Relaxed surfaces of Ir3Te8 (R-3)

Miller indices refer to the conventional cell with roughly a = 9.1 Å, c = 11.1 Å. A slab's termination, or an adsorbate's site, needn't be the most stable one. Unless it was free, the lattice is the bulk crystal's, which may come from another functional.

A (10-11) slab (6 Ir and 16 Te atoms), relaxed in RPBE with the first 14 atoms held:
22
Lattice="6.582 0 0 -0.1019 6.5813 0 0 0 25.921" pbc="T T F"
Te 5.754 4.162 5.798
Te 4.08 0.874 6.045
Ir 6.256 6.493 6.968
Te 0.607 2.388 7.529
Te 2.197 5.73 7.505
Te 3.883 2.233 9.246
Te 5.436 5.52 9.196
Ir 6.327 3.084 10.063
Ir 2.985 6.374 10.063
Te 0.637 0.647 10.931
Te 2.189 3.934 10.88
Te 3.899 0.571 12.533
Te 5.46 3.866 12.49
Ir 6.225 6.322 13.353
Te 2.085 5.492 14.12
Te 0.505 2.21 14.161
Te 5.415 5.519 15.848
Ir 6.405 3.079 16.529
Ir 2.909 6.378 16.481
Te 4.063 2.076 17.174
Te 0.706 0.734 17.438
Te 1.996 4.141 17.588

A (10-11) slab with H added as an adsorbate (1 H, 6 Ir and 16 Te atoms), relaxed in RPBE with the first 15 atoms held:
23
Lattice="6.582 0 0 -0.1019 6.5813 0 0 0 25.921" pbc="T T F"
Te 1.991 4.148 5.791
Te 0.696 0.733 5.947
Te 4.058 2.083 6.209
Ir 6.4 3.085 6.853
Ir 2.904 6.385 6.901
Te 5.407 5.522 7.554
Te 0.511 2.197 9.204
Te 2.071 5.493 9.247
Ir 6.225 6.322 10.068
Te 3.899 0.571 10.888
Te 5.46 3.866 10.931
Te 0.637 0.647 12.49
Te 2.189 3.934 12.541
Ir 6.327 3.084 13.358
Ir 2.985 6.374 13.358
Te 3.882 2.223 14.237
Te 5.45 5.522 14.153
Te 0.659 2.356 15.826
Te 2.281 5.703 15.923
Ir 6.358 6.464 16.539
Te 4.141 0.892 17.293
Te 5.975 4.066 17.684
H 0.418 0.346 17.97

A (10-11) slab with H added as an adsorbate (1 H, 6 Ir and 16 Te atoms), relaxed in RPBE with the first 14 atoms held:
23
Lattice="6.582 0 0 -0.1019 6.5813 0 0 0 25.921" pbc="T T F"
Te 5.754 4.162 5.798
Te 4.08 0.874 6.045
Ir 6.256 6.493 6.968
Te 0.607 2.388 7.529
Te 2.197 5.73 7.505
Te 3.883 2.233 9.246
Te 5.436 5.52 9.196
Ir 6.327 3.084 10.063
Ir 2.985 6.374 10.063
Te 0.637 0.647 10.931
Te 2.189 3.934 10.88
Te 3.899 0.571 12.533
Te 5.46 3.866 12.49
Ir 6.225 6.322 13.353
Te 0.534 2.234 14.133
Te 2.054 5.445 14.097
Te 5.372 5.512 15.869
Te 3.803 2.201 16.012
Ir 2.824 6.329 16.462
Ir 6.28 3.03 16.622
Te 0.615 0.671 17.491
Te 2.061 3.983 17.468
H 5.823 3.39 18.122

A (10-11) slab with S added as an adsorbate (6 Ir, 1 S and 16 Te atoms), relaxed in RPBE with the first 15 atoms held:
23
Lattice="6.582 0 0 -0.1019 6.5813 0 0 0 25.921" pbc="T T F"
Te 1.991 4.148 5.791
Te 0.696 0.733 5.947
Te 4.058 2.083 6.209
Ir 6.4 3.085 6.853
Ir 2.904 6.385 6.901
Te 5.407 5.522 7.554
Te 0.511 2.197 9.204
Te 2.071 5.493 9.247
Ir 6.225 6.322 10.068
Te 3.899 0.571 10.888
Te 5.46 3.866 10.931
Te 0.637 0.647 12.49
Te 2.189 3.934 12.541
Ir 6.327 3.084 13.358
Ir 2.985 6.374 13.358
Te 5.435 5.546 14.14
Te 3.864 2.238 14.216
Te 2.23 5.627 15.842
Te 0.613 2.237 15.866
Ir 6.285 6.338 16.476
Te 4.023 0.65 17.444
Te 5.612 4.018 17.678
S 0.437 5.667 18.697

A (10-11) slab with S added as an adsorbate (6 Ir, 1 S and 16 Te atoms), relaxed in RPBE with the first 15 atoms held:
23
Lattice="6.582 0 0 -0.1019 6.5813 0 0 0 25.921" pbc="T T F"
Te 1.991 4.148 5.791
Te 0.696 0.733 5.947
Te 4.058 2.083 6.209
Ir 6.4 3.085 6.853
Ir 2.904 6.385 6.901
Te 5.407 5.522 7.554
Te 0.511 2.197 9.204
Te 2.071 5.493 9.247
Ir 6.225 6.322 10.068
Te 3.899 0.571 10.888
Te 5.46 3.866 10.931
Te 0.637 0.647 12.49
Te 2.189 3.934 12.541
Ir 6.327 3.084 13.358
Ir 2.985 6.374 13.358
Te 3.882 2.224 14.21
Te 5.438 5.516 14.175
Te 0.513 2.289 15.823
Te 2.212 5.662 15.839
Ir 6.317 6.365 16.468
Te 4.237 0.502 17.662
Te 6.201 4.335 18.06
S 4.053 5.132 19.135

A (10-11) slab with S added as an adsorbate (6 Ir, 1 S and 16 Te atoms), relaxed in RPBE with the first 14 atoms held:
23
Lattice="6.582 0 0 -0.1019 6.5813 0 0 0 25.921" pbc="T T F"
Te 5.754 4.162 5.798
Te 4.08 0.874 6.045
Ir 6.256 6.493 6.968
Te 0.607 2.388 7.529
Te 2.197 5.73 7.505
Te 3.883 2.233 9.246
Te 5.436 5.52 9.196
Ir 6.327 3.084 10.063
Ir 2.985 6.374 10.063
Te 0.637 0.647 10.931
Te 2.189 3.934 10.88
Te 3.899 0.571 12.533
Te 5.46 3.866 12.49
Ir 6.225 6.322 13.353
Te 0.489 2.205 14.151
Te 2.104 5.537 14.194
Te 5.459 5.549 15.836
Ir 6.468 3.107 16.526
Ir 2.899 6.353 16.58
Te 4.044 2.246 16.857
Te 0.66 0.761 17.53
Te 1.911 4.184 17.802
S 3.946 0.657 18.666

A (10-11) slab with S added as an adsorbate (6 Ir, 1 S and 16 Te atoms), relaxed in RPBE with the first 15 atoms held:
23
Lattice="6.582 0 0 -0.1019 6.5813 0 0 0 25.921" pbc="T T F"
Te 1.991 4.148 5.791
Te 0.696 0.733 5.947
Te 4.058 2.083 6.209
Ir 6.4 3.085 6.853
Ir 2.904 6.385 6.901
Te 5.407 5.522 7.554
Te 0.511 2.197 9.204
Te 2.071 5.493 9.247
Ir 6.225 6.322 10.068
Te 3.899 0.571 10.888
Te 5.46 3.866 10.931
Te 0.637 0.647 12.49
Te 2.189 3.934 12.541
Ir 6.327 3.084 13.358
Ir 2.985 6.374 13.358
Te 3.899 2.216 14.216
Te 5.447 5.522 14.22
Te 0.595 2.342 15.829
Te 2.255 5.626 15.816
Ir 6.381 6.402 16.608
Te 3.967 0.797 17.366
Te 5.82 3.978 17.656
S 1.168 0.331 18.468
